Relaxed surfaces of TaSb2Ni9 (Pmmn)

Miller indices refer to the conventional cell with roughly a = 15.6 Å, b = 4.2 Å, c = 4.5 Å. A slab's termination, or an adsorbate's site, needn't be the most stable one. Unless it was free, the lattice is the bulk crystal's, which may come from another functional.

A (100) slab (36 Ni, 8 Sb and 4 Ta atoms), relaxed in r2SCAN:
48
Lattice="4.2257 0 0 0 9.0042 0 0 0 30.4788" pbc="T T F"
Ni 1.056 0.485 7.765
Ni 3.169 8.258 7.797
Sb 3.169 1.658 8.469
Sb 3.169 5.852 8.622
Ni 1.056 2.933 8.918
Ni 1.056 7.411 8.885
Ni 3.169 3.721 10.049
Ni 1.056 0.632 10.138
Ni 1.056 5.155 10.087
Ni 3.169 8.174 10.127
Ni 3.169 1.381 11.231
Ni 3.169 5.863 11.29
Ta 1.056 2.939 11.368
Ta 1.056 7.446 11.378
Ni 1.056 0.693 12.645
Ni 3.169 3.728 12.626
Ni 3.169 8.232 12.645
Ni 1.056 5.193 12.651
Sb 3.169 1.49 13.864
Ni 1.056 3.043 13.939
Sb 3.169 5.975 13.886
Ni 1.056 7.543 13.94
Ni 1.056 0.745 15.236
Ni 3.169 3.757 15.243
Ni 3.169 8.272 15.228
Ni 1.056 5.234 15.251
Ni 3.169 1.459 16.54
Ni 3.169 5.963 16.538
Sb 1.056 3.012 16.615
Sb 1.056 7.531 16.593
Ni 3.169 3.81 17.833
Ni 1.056 5.274 17.834
Ni 3.169 8.313 17.828
Ni 1.056 0.774 17.853
Ta 3.169 1.563 19.111
Ta 3.169 6.06 19.101
Ni 1.056 3.122 19.247
Ni 1.056 7.643 19.189
Ni 3.169 3.87 20.34
Ni 1.056 0.781 20.43
Ni 1.056 5.332 20.351
Ni 3.169 8.352 20.392
Ni 3.169 1.569 21.561
Ni 3.169 6.096 21.594
Sb 1.056 7.654 21.857
Sb 1.056 2.844 22.009
Ni 3.169 4.017 22.714
Ni 1.056 5.248 22.682

A (010) slab (54 Ni, 12 Sb and 6 Ta atoms), relaxed in r2SCAN:
72
Lattice="4.5021 0 0 0 15.5714 0 0 0 25.4643" pbc="T T F"
Sb 2.995 9.075 7.28
Sb 2.995 14.282 7.28
Ni 0.736 0.076 7.525
Ni 3.018 1.389 7.517
Ni 0.742 2.595 7.515
Ni 0.742 5.191 7.515
Ni 3.018 6.396 7.517
Ni 0.736 7.709 7.525
Ni 0.778 10.428 7.495
Ni 3.046 11.679 7.518
Ni 0.778 12.929 7.495
Ta 3.007 3.893 7.554
Ni 1.435 9.1 9.545
Ni 3.755 10.369 9.51
Ta 1.476 11.679 9.525
Ni 3.755 12.988 9.51
Ni 1.435 14.257 9.545
Sb 1.475 1.317 9.61
Ni 3.743 2.623 9.6
Ni 1.446 3.893 9.589
Ni 3.743 5.163 9.6
Sb 1.475 6.469 9.61
Ni 3.723 7.812 9.552
Ni 3.723 15.545 9.552
Ni 0.758 10.396 11.648
Ni 3.098 11.679 11.632
Ni 0.758 12.961 11.648
Ni 0.725 -0.001 11.685
Ni 3.046 1.33 11.699
Ni 0.708 2.618 11.701
Ta 2.976 3.893 11.716
Ni 0.708 5.168 11.701
Ni 3.046 6.456 11.699
Ni 0.725 7.786 11.685
Sb 3.006 9.122 11.652
Sb 3.006 14.235 11.652
Ta 1.526 11.679 13.748
Ni 3.777 0.001 13.779
Sb 1.496 1.337 13.812
Ni 3.744 2.611 13.816
Ni 1.404 3.893 13.833
Ni 3.744 5.175 13.816
Sb 1.496 6.449 13.812
Ni 3.777 7.785 13.779
Ni 1.457 9.115 13.766
Ni 3.794 10.403 13.763
Ni 3.794 12.954 13.763
Ni 1.457 14.242 13.766
Ni 0.779 0.026 15.912
Ni 3.067 1.314 15.919
Ta 3.026 3.893 15.94
Ni 3.067 6.472 15.919
Ni 0.779 7.759 15.912
Sb 3.027 9.103 15.854
Ni 0.759 10.409 15.864
Ni 3.056 11.679 15.875
Ni 0.759 12.949 15.864
Sb 3.027 14.254 15.854
Ni 0.748 2.583 15.954
Ni 0.748 5.202 15.954
Ni 1.456 3.893 17.946
Ni 3.766 7.862 17.939
Ni 1.484 9.175 17.947
Ni 3.76 10.381 17.949
Ta 1.495 11.679 17.911
Ni 3.76 12.976 17.949
Ni 1.484 14.182 17.947
Ni 3.766 15.495 17.939
Ni 3.724 2.642 17.969
Ni 3.724 5.144 17.969
Sb 1.507 1.29 18.184
Sb 1.507 6.496 18.184

A (001) slab (54 Ni, 12 Sb and 6 Ta atoms), relaxed in r2SCAN:
72
Lattice="4.2257 0 0 0 15.5714 0 0 0 26.956" pbc="T T F"
Sb 1.056 1.269 7.418
Sb 1.056 6.517 7.418
Ni 1.056 9.188 7.626
Ta 1.056 11.679 7.632
Ni 1.056 14.169 7.626
Ni 1.056 3.893 7.803
Ni 3.169 7.835 8.221
Ni 3.169 10.366 8.219
Ni 3.169 12.991 8.219
Ni 3.169 15.522 8.221
Ni 3.169 2.601 8.257
Ni 3.169 5.184 8.257
Ni 1.056 2.549 9.749
Ni 1.056 5.237 9.749
Ni 1.056 7.788 9.708
Ni 1.056 10.41 9.745
Ni 1.056 12.947 9.745
Ni 1.056 15.569 9.708
Ni 3.169 1.305 10.392
Ta 3.169 3.893 10.394
Ni 3.169 6.481 10.392
Ni 3.169 11.679 10.417
Sb 3.169 9.116 10.496
Sb 3.169 14.241 10.496
Sb 1.056 1.319 11.999
Ni 1.056 3.893 11.988
Sb 1.056 6.466 11.999
Ni 1.056 9.118 12.037
Ta 1.056 11.679 12.003
Ni 1.056 14.239 12.037
Ni 3.169 0.021 12.731
Ni 3.169 2.628 12.724
Ni 3.169 5.158 12.724
Ni 3.169 7.765 12.731
Ni 3.169 10.405 12.752
Ni 3.169 12.952 12.752
Ni 1.056 2.619 14.204
Ni 1.056 5.167 14.204
Ni 1.056 7.806 14.225
Ni 1.056 10.414 14.232
Ni 1.056 12.943 14.232
Ni 1.056 15.551 14.225
Ni 3.169 1.332 14.919
Ni 3.169 6.453 14.919
Ta 3.169 3.893 14.953
Sb 3.169 9.105 14.957
Ni 3.169 11.679 14.968
Sb 3.169 14.252 14.957
Sb 1.056 1.331 16.46
Ni 1.056 3.893 16.539
Sb 1.056 6.455 16.46
Ni 1.056 9.091 16.564
Ta 1.056 11.679 16.562
Ni 1.056 14.266 16.564
Ni 3.169 0.003 17.248
Ni 3.169 2.625 17.211
Ni 3.169 5.161 17.211
Ni 3.169 7.783 17.248
Ni 3.169 10.334 17.207
Ni 3.169 13.023 17.207
Ni 1.056 0.049 18.735
Ni 1.056 2.58 18.737
Ni 1.056 5.206 18.737
Ni 1.056 7.737 18.735
Ni 1.056 10.387 18.699
Ni 1.056 12.97 18.699
Ni 3.169 11.679 19.153
Ni 3.169 1.403 19.33
Ta 3.169 3.893 19.324
Ni 3.169 6.383 19.33
Sb 3.169 9.054 19.538
Sb 3.169 14.303 19.538

A (201) slab (54 Ni, 12 Sb and 6 Ta atoms), relaxed in r2SCAN:
72
Lattice="4.2257 0 0 0 17.9873 0 0 0 29.0923" pbc="T T F"
Ni 3.169 10.723 7.73
Ni 1.056 9.531 7.858
Sb 1.056 7.029 8.679
Ni 3.169 8.531 8.845
Ni 1.056 11.648 8.77
Ni 3.169 12.937 8.858
Sb 1.056 14.028 9.795
Ni 3.169 6.28 10.054
Ni 1.056 9.307 10.142
Ta 3.169 10.789 10.078
Ni 1.056 4.843 10.164
Ni 3.169 15.282 10.228
Sb 3.169 17.73 11.057
Ni 3.169 4.113 11.277
Ni 1.056 7.071 11.297
Ni 3.169 8.534 11.318
Ta 1.056 2.717 11.35
Ni 1.056 11.738 11.365
Ni 3.169 13.123 11.386
Ni 1.056 16.153 11.358
Ni 1.056 0.451 12.508
Ni 3.169 1.875 12.509
Ni 1.056 13.911 12.549
Ni 1.056 4.815 12.616
Sb 1.056 9.442 12.632
Ni 3.169 15.362 12.63
Sb 3.169 6.32 12.65
Ni 3.169 10.916 12.661
Ni 1.056 2.593 13.833
Ni 3.169 4.042 13.846
Ni 3.169 17.679 13.826
Ni 1.056 7.112 13.941
Ni 3.169 8.635 13.913
Ni 1.056 11.703 13.881
Ta 3.169 13.168 13.881
Sb 1.056 16.167 13.921
Sb 3.169 1.863 15.171
Ta 1.056 4.862 15.212
Ni 3.169 6.327 15.212
Ni 1.056 9.395 15.179
Ni 3.169 10.918 15.151
Ni 1.056 13.988 15.247
Ni 1.056 0.351 15.266
Ni 3.169 15.436 15.259
Ni 1.056 7.114 16.431
Sb 1.056 11.71 16.442
Ni 1.056 2.667 16.463
Ni 3.169 4.119 16.543
Sb 3.169 8.588 16.46
Ni 3.169 13.215 16.476
Ni 1.056 16.155 16.584
Ni 3.169 17.579 16.584
Ni 3.169 1.877 17.734
Ni 1.056 4.907 17.706
Ni 3.169 6.292 17.728
Ta 3.169 15.313 17.742
Ni 1.056 9.496 17.774
Ni 3.169 10.959 17.795
Ni 1.056 13.917 17.816
Sb 1.056 0.299 18.035
Ni 1.056 2.748 18.864
Ni 3.169 13.187 18.929
Ta 1.056 7.24 19.014
Ni 3.169 8.722 18.95
Ni 1.056 11.75 19.038
Sb 3.169 4.001 19.298
Ni 1.056 5.093 20.234
Ni 1.056 9.499 20.247
Ni 3.169 6.382 20.323
Sb 3.169 11.001 20.414
Ni 3.169 8.498 21.234
Ni 1.056 7.307 21.363

A (411) slab (90 Ni, 20 Sb and 10 Ta atoms), relaxed in r2SCAN:
120
Lattice="6.1746 0 0 -0.7813 19.8585 0 0 0 27.3513" pbc="T T F"
Ni 0.641 6.896 7.664
Ni 4.919 5.215 7.758
Ni 0.308 3.465 8.02
Sb 1.893 1.393 8.107
Ta 2.314 5.154 8.091
Ni 3.903 3.125 8.322
Ni 1.536 11.417 8.421
Ni 3.394 13.129 8.447
Sb 5.14 11.177 8.504
Ni 5.5 1.254 8.707
Sb 4.633 7.532 8.811
Ni 3.058 9.575 8.764
Ni 2.704 19.383 8.818
Ni 0.549 9.143 9.028
Sb 1.791 16.961 9.133
Ni 4.388 17.382 9.213
Ni 0.245 19.059 9.176
Ni 2.184 7.246 9.41
Ni -0.238 15.465 9.513
Ni 0.267 5.507 9.586
Ta 1.438 13.515 9.822
Ni 3.466 15.136 9.818
Ni 1.999 3.496 9.901
Ni 3.9 5.263 9.977
Ni 5.076 13.2 10.168
Ni 3.5 1.566 10.268
Ta 5.492 3.228 10.27
Ni 3.1 11.568 10.293
Ni 1.019 1.281 10.676
Ni 4.791 9.601 10.655
Ni 0.532 11.261 10.662
Sb 4.403 19.451 10.652
Ni 0.142 7.6 10.992
Sb 2.161 9.279 11.102
Ni -0.118 17.492 11.084
Ni 1.787 19.19 11.096
Ni 3.864 7.323 11.422
Ni 1.514 15.513 11.4
Sb 1.892 5.578 11.501
Ni 3.438 17.165 11.48
Ni 3.063 13.574 11.822
Sb 5.068 15.187 11.849
Ni 3.529 3.593 11.893
Ni 5.48 5.291 11.871
Ni 0.566 13.254 12.235
Ni 5.214 1.591 12.298
Ni 0.989 3.284 12.276
Ta 4.741 11.612 12.256
Ni 2.124 11.323 12.63
Ta 2.608 1.329 12.66
Ni 0.163 9.655 12.661
Ni -0.163 19.545 12.688
Ni 1.875 7.652 13.116
Ni 3.827 9.345 13.07
Sb 1.488 17.576 13.104
Ni 3.495 19.224 13.094
Ni 3.506 5.688 13.453
Sb 5.459 7.389 13.465
Ni 3.097 15.605 13.494
Ni 5.06 17.305 13.462
Sb 5.171 3.646 13.886
Ni 0.949 5.346 13.898
Ni 4.788 13.587 13.89
Ni 0.576 15.288 13.857
Ni 2.579 3.382 14.235
Sb 2.185 13.317 14.247
Ni 0.628 1.689 14.281
Ni 0.178 11.669 14.258
Ni 4.292 1.379 14.691
Ta 1.846 9.705 14.691
Ni 3.837 11.348 14.663
Ni 1.549 19.569 14.721
Ni 3.465 7.75 15.075
Ni 5.415 9.443 15.053
Ni 3.108 17.639 15.117
Ta 5.107 19.28 15.095
Ni 5.15 5.743 15.48
Ni 0.926 7.441 15.458
Sb 4.78 15.706 15.502
Ni 0.611 17.318 15.529
Ni 0.59 3.711 15.929
Sb 2.563 5.456 15.85
Ni 0.235 13.727 15.871
Ni 2.16 15.38 15.952
Sb 2.294 1.755 16.249
Ni 1.886 11.702 16.255
Ni 3.791 13.401 16.267
Ni 4.312 3.434 16.36
Ni 5.838 1.433 16.697
Ni 3.435 9.754 16.675
Sb 5.445 11.442 16.7
Ni 3.142 19.632 16.689
Ta 5.137 7.806 17.082
Ni 0.955 9.468 17.083
Ni 0.573 19.325 17.059
Ni 4.772 17.693 17.183
Ni 0.554 5.771 17.375
Ni 2.456 7.538 17.45
Ni 0.208 15.756 17.533
Ta 2.235 17.377 17.53
Ni 4.187 5.527 17.766
Ni 3.911 15.428 17.839
Ni 2.271 3.788 17.942
Ni 5.46 13.51 18.138
Ni 3.428 11.833 18.176
Sb 1.882 13.932 18.218
Ni 3.906 1.891 18.323
Sb 5.996 3.502 18.54
Ni 0.97 11.51 18.533
Ni 1.397 1.459 18.587
Ni 5.13 9.78 18.644
Sb 4.708 19.716 18.847
Ni 0.28 17.763 18.905
Ni 2.137 19.476 18.931
Ni 0.552 7.909 19.03
Sb 2.562 9.641 19.245
Ta 2.141 5.88 19.26
Ni 4.146 7.569 19.332
Ni 5.71 5.819 19.594
Ni 3.813 4.138 19.687

A (401) slab (72 Ni, 16 Sb and 8 Ta atoms), relaxed in r2SCAN:
96
Lattice="4.2257 0 0 0 23.807 0 0 0 26.6786" pbc="T T F"
Ni 3.169 1.167 7.66
Sb 3.169 3.751 7.796
Ni 3.169 13.114 7.755
Ni 3.169 15.545 8.104
Ta 1.056 23.734 8.061
Ni 1.056 12.054 8.268
Ni 1.056 2.325 8.528
Ni 1.056 14.328 8.457
Ni 3.169 18.174 8.635
Sb 3.169 20.751 8.647
Ni 3.169 6.148 8.667
Sb 1.056 16.872 8.653
Ni 1.056 4.825 9.017
Ni 3.169 8.573 9.066
Ni 1.056 7.252 9.343
Ni 1.056 19.366 9.426
Ni 3.169 23.239 9.377
Ni 3.169 11.342 9.515
Sb 1.056 9.886 9.638
Ni 1.056 21.904 9.733
Ni 3.169 1.988 9.908
Ta 3.169 13.896 9.966
Ni 1.056 0.559 10.374
Ni 3.169 4.457 10.45
Ni 1.056 12.536 10.516
Ni 3.169 16.497 10.452
Ta 1.056 3.135 10.95
Ni 1.056 15.191 10.915
Ni 3.169 18.99 10.886
Sb 3.169 7.031 10.991
Ni 1.056 17.612 11.304
Ni 3.169 21.574 11.256
Ni 1.056 5.619 11.424
Ni 3.169 9.636 11.388
Sb 3.169 0.321 11.843
Sb 1.056 20.173 11.833
Ni 1.056 8.245 11.919
Ni 3.169 12.169 11.892
Ni 1.056 10.725 12.245
Ni 1.056 22.681 12.296
Ni 3.169 2.822 12.411
Ni 3.169 14.804 12.391
Ni 3.169 5.285 12.848
Ta 3.169 17.324 12.814
Ni 1.056 1.474 12.916
Sb 1.056 13.414 12.867
Ni 1.056 15.952 13.297
Ni 3.169 19.899 13.308
Ni 1.056 3.94 13.371
Ni 3.169 7.887 13.381
Sb 3.169 10.425 13.812
Ni 1.056 18.554 13.831
Ni 3.169 22.365 13.763
Ta 1.056 6.515 13.865
Ni 1.056 9.034 14.288
Ni 1.056 21.017 14.268
Ni 3.169 1.158 14.382
Ni 3.169 13.113 14.434
Sb 3.169 3.665 14.846
Ni 1.056 11.67 14.787
Ni 3.169 15.594 14.759
Sb 1.056 23.518 14.836
Ni 1.056 14.203 15.29
Ni 3.169 18.22 15.255
Ni 1.056 2.264 15.423
Ni 3.169 6.227 15.374
Sb 1.056 16.808 15.688
Ta 3.169 20.704 15.729
Ni 1.056 4.849 15.792
Ni 3.169 8.648 15.764
Ni 1.056 7.342 16.226
Ni 3.169 11.303 16.163
Ni 1.056 19.381 16.228
Ni 3.169 23.28 16.304
Ta 1.056 9.943 16.712
Ni 1.056 21.851 16.771
Ni 3.169 1.934 16.945
Sb 3.169 13.953 17.041
Ni 1.056 12.497 17.164
Ni 1.056 0.6 17.302
Ni 3.169 4.473 17.253
Ni 3.169 16.587 17.336
Ni 1.056 15.266 17.613
Ni 3.169 19.014 17.662
Sb 1.056 3.088 18.032
Ni 1.056 5.665 18.044
Sb 3.169 6.967 18.025
Ni 1.056 17.691 18.012
Ni 3.169 9.511 18.221
Ni 3.169 21.514 18.15
Ni 3.169 11.785 18.411
Ta 3.169 0.105 18.618
Ni 1.056 8.294 18.574
Ni 1.056 10.725 18.923
Sb 1.056 20.088 18.883
Ni 1.056 22.672 19.019

A (211) slab (72 Ni, 16 Sb and 8 Ta atoms), relaxed in r2SCAN:
96
Lattice="6.1746 0 0 -0.3907 16.7464 0 0 0 26.8501" pbc="T T F"
Ni 0.412 0.651 7.736
Ni 3.491 9.027 7.758
Sb 1.434 7.38 7.918
Ni 4.36 15.791 8.156
Sb 1.812 15.581 8.258
Ni 0.402 2.939 8.527
Ni 5.121 7.326 8.528
Ni 3.51 11.329 8.562
Ta 4.667 1.419 9.021
Ni 3.133 5.794 8.987
Ni -0.261 14.114 8.972
Ni 1.621 9.741 9.094
Ni 2.139 1.212 9.357
Ni 0.577 5.413 9.372
Ta 5.19 9.656 9.406
Ni 3.401 13.78 9.359
Sb 1.345 12.189 9.646
Ni 4.807 3.839 9.863
Ni 3.165 8.057 9.936
Ni -0.241 16.447 9.911
Sb 2.28 3.643 10.09
Ni 5.044 12.087 10.23
Ni 0.649 7.877 10.379
Ni 3.374 16.232 10.361
Ni 0.175 2.081 10.809
Sb 4.828 6.244 10.829
Ni 1.467 14.678 10.791
Ni 3.169 10.456 10.851
Ni 3.806 1.905 11.303
Ni 2.187 6.133 11.265
Ni 0.638 10.294 11.31
Sb 5.034 14.477 11.322
Ni 3.018 12.853 11.685
Ta 1.82 0.301 11.783
Ni 0.279 4.47 11.75
Ni 4.863 8.67 11.778
Ni 5.367 0.151 12.191
Ni 3.854 4.299 12.237
Ta 2.246 8.511 12.244
Ni 0.561 12.686 12.192
Ni 1.888 2.686 12.687
Ni 0.253 6.921 12.724
Sb 4.794 11.082 12.717
Ni 3.026 15.288 12.707
Ni 2.213 10.925 13.145
Sb 5.469 2.519 13.183
Ni 3.902 6.732 13.192
Ni 0.524 15.104 13.181
Ni 3.445 0.944 13.658
Sb 1.878 5.157 13.667
Ni 0.257 9.319 13.669
Ni 4.743 13.498 13.705
Ni 0.919 0.755 14.126
Ni 3.93 9.134 14.143
Sb 2.162 13.34 14.133
Ni 5.458 4.99 14.163
Ni 3.493 3.377 14.613
Ta 4.71 15.911 14.606
Ni 1.979 7.525 14.659
Ni 0.22 11.736 14.658
Ni 0.893 3.206 15.1
Ta 5.527 7.375 15.067
Ni 2.093 15.752 15.072
Ni 3.938 11.569 15.165
Ni 3.54 5.771 15.547
Sb 1.922 9.945 15.528
Ni 0.144 14.129 15.54
Ni 5.16 1.543 15.585
Sb 2.519 1.432 16.021
Ni 0.997 5.595 16.041
Ni 3.787 13.966 15.999
Ni 5.489 9.744 16.059
Ni 3.581 8.19 16.489
Ni 0.132 16.546 16.471
Ni 1.912 12.336 16.62
Sb 5.067 4.033 16.76
Ni 1.022 7.976 16.939
Ni 3.791 16.365 16.914
Ni 2.539 3.837 16.987
Sb 5.611 12.234 17.204
Ta 1.766 14.766 17.444
Ni 0.595 2.263 17.478
Ni 5.208 6.464 17.493
Ni 3.555 10.642 17.491
Ta 2.68 6.257 17.829
Ni 5.335 14.681 17.756
Ni 4.214 1.882 17.863
Ni 1.042 10.308 17.878
Ni 2.226 0.35 18.322
Ni 0.769 4.737 18.324
Ni 3.446 13.093 18.288
Sb 5.144 8.841 18.592
Ni 2.596 8.631 18.694
Sb 5.912 0.296 18.932
Ni 0.76 7.025 19.114
Ni 3.465 15.396 19.092

A (511) slab (90 Ni, 20 Sb and 10 Ta atoms), relaxed in r2SCAN with the first 45 atoms held:
120
Lattice="6.1746 0 0 2.1107 21.9043 0 0 0 25.7643" pbc="T T F"
Ni 5.964 12.046 10.858
Ni 1.745 13.704 11.005
Ni 1.494 10.007 11.092
Ni 3.098 8.008 11.232
Ni 3.444 11.672 11.238
Sb 4.761 5.961 11.402
Sb 5.087 9.677 11.434
Ni 6.404 3.965 11.598
Ni 6.75 7.63 11.604
Ni 2.179 5.631 11.743
Ni 1.928 1.934 11.831
Ni 3.884 3.592 11.977
Ni 5.623 21.883 11.987
Ta 5.509 1.608 12.16
Sb 7.262 19.89 12.18
Ni 2.707 17.871 12.322
Ni 3.103 21.507 12.365
Ni 4.386 15.823 12.512
Ni 4.681 19.552 12.514
Ni 5.964 13.868 12.661
Ni 6.36 17.504 12.704
Sb 1.805 15.485 12.845
Ta 1.447 11.862 12.866
Ni 3.072 9.879 13.048
Ni 3.444 13.492 13.038
Ni 5.028 11.537 13.195
Ni 4.777 7.84 13.282
Ni 6.38 5.841 13.422
Ni 6.726 9.505 13.428
Sb 1.869 3.794 13.592
Sb 2.195 7.51 13.624
Ni 3.512 1.798 13.788
Ni 3.858 5.463 13.794
Ni 5.462 3.464 13.934
Ni 7.321 21.672 14.021
Ni 0.992 1.425 14.167
Ni 2.731 19.716 14.178
Sb 4.37 17.723 14.371
Ta 4.728 21.346 14.35
Ni 5.99 15.704 14.512
Ni 6.385 19.34 14.555
Ni 1.494 13.656 14.702
Ni 1.789 17.385 14.704
Ni 3.072 11.701 14.851
Ni 3.468 15.337 14.894
Sb 4.776 2.161 7.634
Ni 3.175 4.24 7.744
Ni 1.614 6.02 7.66
Ni 3.52 7.719 7.761
Ni 0.609 3.873 8.024
Ta 5.185 5.922 7.988
Ni 0.2 0.217 8.135
Ni 2.207 1.964 8.208
Sb 7.578 19.666 8.151
Ni 3.988 20.056 8.311
Ni 5.554 18.125 8.41
Ni 6.029 21.764 8.448
Ta 7.211 16.172 8.62
Ni 3.074 17.748 8.694
Ni 2.691 14.263 8.759
Ni 4.654 15.778 8.807
Sb 1.371 8.189 9.044
Sb 1.795 11.85 9.035
Ni 4.367 12.22 8.971
Ni 5.916 10.25 9.119
Ni 6.319 13.857 9.065
Ni 3.417 9.807 9.401
Ni 3.136 6.112 9.504
Ni 5.074 7.867 9.523
Ni 4.865 4.067 9.61
Ni 0.211 2.11 9.794
Ni 0.603 5.808 9.862
Sb 1.903 0.098 9.958
Ta 2.208 3.757 9.965
Ni 3.906 1.778 10.173
Ni 5.674 20.006 10.164
Ni 7.305 17.992 10.279
Ni 7.569 21.708 10.369
Ni 2.677 16.039 10.493
Ni 3.039 19.655 10.536
Ta 4.349 14.021 10.662
Sb 4.678 17.633 10.677
Ni 6.352 15.673 10.869
Ta 4.748 9.717 15.061
Sb 5.082 13.33 15.08
Ni 6.375 7.706 15.205
Ni 6.764 11.327 15.235
Ni 2.134 9.399 15.409
Ni 1.905 5.685 15.458
Ni 3.466 3.649 15.599
Ni 3.826 7.354 15.588
Sb 5.164 1.646 15.759
Sb 5.452 5.34 15.845
Ni 1.03 3.294 16.015
Ni 2.752 21.509 15.966
Ni 2.556 1.28 16.134
Ni 4.381 19.525 16.246
Ni 6.352 21.169 16.306
Ni 6.01 17.553 16.364
Ta 8.019 19.176 16.535
Ni 3.062 13.559 16.602
Ni 3.522 17.192 16.66
Ni 4.775 11.476 16.845
Ni 5.106 15.239 16.752
Sb 1.508 15.648 16.826
Ni 6.784 13.172 16.93
Ni 6.377 9.553 17.003
Ta 1.816 7.526 17.149
Ni 3.883 9.174 17.312
Ni 3.439 5.614 17.369
Sb 2.218 11.225 17.397
Ni 5.18 3.426 17.541
Ni 5.454 7.344 17.456
Ni 0.648 1.503 17.725
Ni 0.976 5.226 17.692
Ni 4.228 1.125 18.026
Ni 6.072 19.399 17.953
Sb 2.633 3.297 18.142
Sb 4.324 21.358 18.112
Ni 7.906 21.145 18.16

A (601) slab (90 Ni, 20 Sb and 10 Ta atoms), relaxed in r2SCAN:
120
Lattice="4.2257 0 0 0 31.1794 0 0 0 24.7416" pbc="T T F"
Sb 3.169 8.442 7.389
Sb 3.169 29.324 7.365
Ni 3.169 3.287 7.534
Ni 3.169 0.732 7.586
Ni 3.169 5.803 7.636
Ni 3.169 11.029 7.737
Ni 3.169 13.537 7.706
Ni 3.169 16.372 7.701
Ta 3.169 18.897 7.733
Ni 3.169 21.461 7.724
Ni 3.169 23.944 7.656
Ni 3.169 26.722 7.739
Sb 1.056 14.989 7.921
Sb 1.056 25.368 7.976
Ni 1.056 1.967 8.153
Ta 1.056 4.556 8.246
Ni 1.056 12.259 8.18
Ni 1.056 17.59 8.246
Ni 1.056 20.278 8.248
Ni 1.056 22.691 8.209
Ni 1.056 30.653 8.247
Ni 1.056 7.155 8.286
Ni 1.056 9.789 8.287
Ni 1.056 28.027 8.282
Sb 3.169 1.975 9.704
Ni 3.169 7.115 9.694
Ni 3.169 4.569 9.786
Ni 3.169 9.691 9.793
Ni 3.169 14.979 9.808
Ni 3.169 17.543 9.776
Ni 3.169 20.175 9.837
Ta 3.169 22.793 9.798
Ni 3.169 25.411 9.795
Ni 3.169 27.947 9.792
Ni 3.169 30.542 9.75
Sb 3.169 12.34 9.852
Ni 1.056 5.834 10.446
Ni 1.056 16.198 10.41
Ni 1.056 26.663 10.442
Ni 1.056 0.684 10.509
Ni 1.056 3.325 10.472
Ta 1.056 8.455 10.49
Ni 1.056 11.007 10.512
Ni 1.056 13.705 10.509
Sb 1.056 18.893 10.477
Ni 1.056 21.495 10.502
Ni 1.056 24.202 10.458
Sb 1.056 29.287 10.504
Ni 3.169 0.613 11.989
Ni 3.169 3.263 11.999
Sb 3.169 5.861 11.96
Ni 3.169 8.439 11.997
Ni 3.169 10.957 11.984
Sb 3.169 16.183 12.05
Ni 3.169 18.846 12.023
Ni 3.169 21.452 11.991
Ni 3.169 24.108 12.01
Ta 3.169 26.66 11.99
Ni 3.169 29.283 12.034
Ni 3.169 13.608 12.052
Ni 1.056 4.563 12.742
Ni 1.056 9.722 12.708
Ni 1.056 14.897 12.732
Ni 1.056 20.159 12.719
Sb 1.056 22.821 12.692
Ni 1.056 25.396 12.69
Ni 1.056 30.566 12.745
Sb 1.056 1.964 12.781
Ni 1.056 7.212 12.752
Ta 1.056 12.345 12.751
Ni 1.056 17.553 12.75
Ni 1.056 28.047 12.758
Ni 3.169 7.141 14.233
Sb 3.169 9.718 14.238
Ni 3.169 17.509 14.24
Ni 3.169 25.299 14.233
Ni 3.169 27.997 14.23
Ni 3.169 1.991 14.295
Ni 3.169 4.501 14.27
Ni 3.169 12.342 14.3
Ni 3.169 14.803 14.283
Sb 3.169 20.111 14.264
Ni 3.169 22.806 14.332
Ta 3.169 30.55 14.252
Ni 1.056 13.594 14.947
Ta 1.056 16.212 14.944
Ni 1.056 18.83 14.905
Ni 1.056 24.026 14.934
Sb 1.056 26.664 14.89
Ni 1.056 29.314 14.949
Ni 1.056 0.71 15.048
Ni 1.056 3.256 14.956
Sb 1.056 5.85 15.038
Ni 1.056 8.462 14.991
Ni 1.056 11.058 14.95
Ni 1.056 21.461 14.966
Ni 3.169 0.671 16.455
Ta 3.169 3.269 16.496
Ni 3.169 8.352 16.494
Ni 3.169 10.978 16.46
Ni 3.169 16.313 16.533
Ni 3.169 18.727 16.494
Ni 3.169 21.415 16.495
Ni 3.169 29.216 16.454
Ni 3.169 5.859 16.588
Ni 3.169 26.745 16.561
Sb 3.169 13.637 16.765
Sb 3.169 24.016 16.821
Ni 1.056 12.283 17.002
Ni 1.056 17.544 17.018
Ta 1.056 20.108 17.009
Ni 1.056 22.633 17.041
Ni 1.056 25.468 17.035
Ni 1.056 27.976 17.004
Ni 1.056 2.023 17.106
Ni 1.056 15.061 17.085
Ni 1.056 4.538 17.208
Ni 1.056 7.094 17.155
Sb 1.056 9.681 17.376
Sb 1.056 30.563 17.352
